Relaxed structures from a DFT study of S on As's site in GaAs (F-43m)

They can include metastable forms, forms that only their symmetry keeps from distorting, and reference structures, such as a clean host or a free molecule. Many lattices were held, and may come from another functional. Learned potentials proposed many of the starting structures, and made any amorphous part.

A supercell with the defect (107 As, 108 Ga and 1 S atoms, charge +1), relaxed in r2SCAN:
216
Lattice="0 0 -17.0037 17.0042 0 0 0 -17.0043 0" pbc="T T T"
Ga 8.502 -14.17 -17.001
Ga 11.335 -11.336 -17.002
Ga 2.835 -8.503 -17.002
Ga 14.172 -8.503 -17.002
Ga 5.668 -5.67 -17.002
Ga 11.335 -5.671 -17.001
Ga 8.501 -2.835 -17.002
Ga 14.17 -2.835 -16.988
Ga 0 -0.002 -16.989
As 1.418 -15.586 -15.586
As 7.085 -15.588 -15.587
As 12.754 -15.589 -15.587
As 4.251 -12.753 -15.587
As 9.919 -12.753 -15.587
As 15.587 -12.759 -15.593
As 1.416 -9.919 -15.587
As 7.084 -9.919 -15.587
As 12.754 -9.919 -15.587
As 4.25 -7.085 -15.587
As 9.918 -7.086 -15.586
As 15.587 -7.079 -15.592
As 1.415 -4.25 -15.587
As 7.084 -4.251 -15.587
As 12.751 -4.253 -15.585
As 4.245 -1.418 -15.593
As 9.925 -1.418 -15.592
As 15.587 -1.417 -15.581
Ga -0.001 -14.17 -14.169
Ga 5.669 -14.17 -14.169
Ga 11.335 -14.169 -14.169
Ga 2.834 -11.336 -14.169
Ga 8.502 -11.336 -14.169
Ga 14.17 -11.338 -14.172
Ga 0.001 -8.5 -14.171
Ga 5.668 -8.503 -14.169
Ga 11.336 -8.503 -14.169
Ga 2.835 -5.67 -14.169
Ga 8.501 -5.669 -14.169
Ga 14.171 -5.67 -14.168
Ga 0.001 -2.836 -14.165
Ga 5.666 -2.836 -14.172
Ga 11.335 -2.834 -14.168
Ga 2.835 -0.002 -14.169
Ga 8.504 -0.001 -14.172
Ga 14.169 0.001 -14.165
As 4.251 -15.588 -12.753
As 9.919 -15.588 -12.753
As 15.587 -15.587 -12.753
As 1.416 -12.753 -12.753
As 7.085 -12.753 -12.753
As 12.753 -12.753 -12.754
As 4.25 -9.919 -12.753
As 9.919 -9.919 -12.753
As 15.587 -9.919 -12.753
As 1.416 -7.084 -12.753
As 7.085 -7.085 -12.753
As 12.754 -7.085 -12.752
As 4.25 -4.251 -12.753
As 9.919 -4.251 -12.752
As 15.587 -4.252 -12.752
As 1.418 -1.417 -12.753
As 7.085 -1.418 -12.753
As 12.752 -1.417 -12.753
Ga 2.836 -14.169 -11.337
Ga 8.502 -14.17 -11.337
Ga 14.171 -14.169 -11.337
Ga 0.001 -11.338 -11.334
Ga 5.669 -11.336 -11.336
Ga 11.336 -11.335 -11.337
Ga 2.834 -8.503 -11.336
Ga 8.502 -8.503 -11.336
Ga 14.17 -8.5 -11.333
Ga 0 -5.669 -11.335
Ga 5.669 -5.669 -11.336
Ga 11.335 -5.67 -11.336
Ga 2.835 -2.834 -11.336
Ga 8.505 -2.835 -11.333
Ga 14.169 -2.836 -11.34
Ga 0.002 0.001 -11.34
Ga 5.667 0 -11.334
Ga 11.335 -0.001 -11.337
As 1.416 -15.588 -9.92
As 7.085 -15.588 -9.919
As 12.751 -15.585 -9.921
As 4.251 -12.753 -9.92
As 9.918 -12.752 -9.92
As 15.586 -12.758 -9.914
As 1.416 -9.919 -9.918
As 7.085 -9.919 -9.919
As 12.753 -9.918 -9.919
As 4.251 -7.085 -9.919
As 9.919 -7.085 -9.919
As 15.587 -7.079 -9.912
As 1.419 -4.252 -9.92
As 7.086 -4.251 -9.919
As 12.754 -4.25 -9.919
As 4.247 -1.417 -9.914
As 9.925 -1.417 -9.913
As 15.587 -1.417 -9.924
Ga 2.832 -16.996 -8.499
Ga 0.008 -14.173 -8.499
Ga 5.669 -14.169 -8.504
Ga 11.334 -14.168 -8.504
Ga 2.836 -11.336 -8.503
Ga 8.501 -11.336 -8.502
Ga 14.171 -11.335 -8.503
Ga 0 -8.503 -8.502
Ga 5.669 -8.503 -8.502
Ga 11.335 -8.503 -8.502
Ga 2.836 -5.67 -8.503
Ga 8.502 -5.67 -8.502
Ga 14.163 -5.664 -8.496
Ga 0 -2.833 -8.516
Ga 5.671 -2.834 -8.503
Ga 11.341 -2.842 -8.497
Ga 8.502 -0.001 -8.503
Ga 14.17 0 -8.517
As 4.252 -15.588 -7.084
As 9.918 -15.585 -7.087
As 15.573 -15.594 -7.078
As 1.416 -12.753 -7.084
As 7.085 -12.753 -7.085
As 12.751 -12.751 -7.087
As 4.251 -9.919 -7.084
As 9.919 -9.919 -7.084
As 15.587 -9.919 -7.086
As 1.419 -7.086 -7.086
As 7.085 -7.085 -7.084
As 12.754 -7.085 -7.083
As 4.254 -4.253 -7.087
As 9.92 -4.25 -7.083
As 15.601 -4.242 -7.075
As 1.41 -1.43 -7.077
As 7.086 -1.417 -7.086
As 12.761 -1.402 -7.077
Ga 0.021 -16.982 -5.69
Ga 2.831 -14.174 -5.676
Ga 8.501 -14.169 -5.667
Ga 14.17 -14.155 -5.668
Ga 0.002 -11.332 -5.669
Ga 5.666 -11.339 -5.668
Ga 11.335 -11.335 -5.666
Ga 2.836 -8.503 -5.666
Ga 8.504 -8.501 -5.667
Ga 14.169 -8.507 -5.668
Ga 0.001 -5.682 -5.666
Ga 5.67 -5.67 -5.666
Ga 11.341 -5.665 -5.674
Ga 14.149 -2.853 -5.687
Ga 2.851 -2.833 -5.668
Ga 8.499 -2.836 -5.669
Ga 5.674 0.001 -5.67
Ga 11.321 0 -5.667
As 7.085 -15.587 -4.251
As 12.761 -15.595 -4.265
As 4.246 -12.759 -4.251
As 9.924 -12.759 -4.251
As 15.587 -12.748 -4.252
As 1.418 -9.919 -4.251
As 7.085 -9.919 -4.25
As 12.752 -9.919 -4.251
As 4.245 -7.08 -4.251
As 9.924 -7.08 -4.25
As 15.588 -7.09 -4.251
As 7.086 -4.252 -4.251
As 1.409 -4.241 -4.265
As 4.258 -1.417 -4.251
As 9.914 -1.417 -4.251
S 15.588 -1.417 -4.252
As 1.409 -15.595 -4.237
As 12.762 -4.243 -4.236
Ga 14.151 -16.986 -2.816
Ga -0.001 -14.156 -2.834
Ga 5.669 -14.17 -2.834
Ga 11.34 -14.175 -2.824
Ga 2.835 -11.336 -2.834
Ga 8.504 -11.339 -2.832
Ga 14.169 -11.332 -2.832
Ga 0.002 -8.507 -2.832
Ga 5.666 -8.501 -2.832
Ga 11.335 -8.504 -2.833
Ga 2.829 -5.664 -2.826
Ga 8.502 -5.67 -2.834
Ga 14.171 -5.684 -2.834
Ga 0.016 -2.851 -2.818
Ga 5.673 -2.836 -2.833
Ga 11.322 -2.834 -2.833
Ga 2.85 -0.001 -2.835
Ga 8.498 0.001 -2.832
As 4.252 -15.586 -1.415
As 9.919 -15.589 -1.418
As 15.601 -15.597 -1.426
As 1.418 -12.752 -1.416
As 7.085 -12.754 -1.417
As 12.754 -12.753 -1.418
As 4.25 -9.919 -1.417
As 9.919 -9.92 -1.417
As 15.587 -9.919 -1.416
As 1.415 -7.085 -1.418
As 7.084 -7.085 -1.417
As 12.752 -7.087 -1.415
As 4.251 -4.25 -1.418
As 9.918 -4.253 -1.415
As 15.573 -4.242 -1.426
As 1.408 -1.404 -1.427
As 7.085 -1.418 -1.416
As 12.762 -1.432 -1.425
Ga 11.341 -16.998 -0.004
Ga 2.835 -14.169 0.002
Ga 14.163 -14.176 -0.004
Ga -0.001 -11.336 0.001
Ga 5.668 -11.336 0.001
Ga 8.501 -8.504 0.001
Ga 0.007 -5.663 -0.005
Ga 2.829 -2.842 -0.005
Ga 5.669 -0.002 0.001
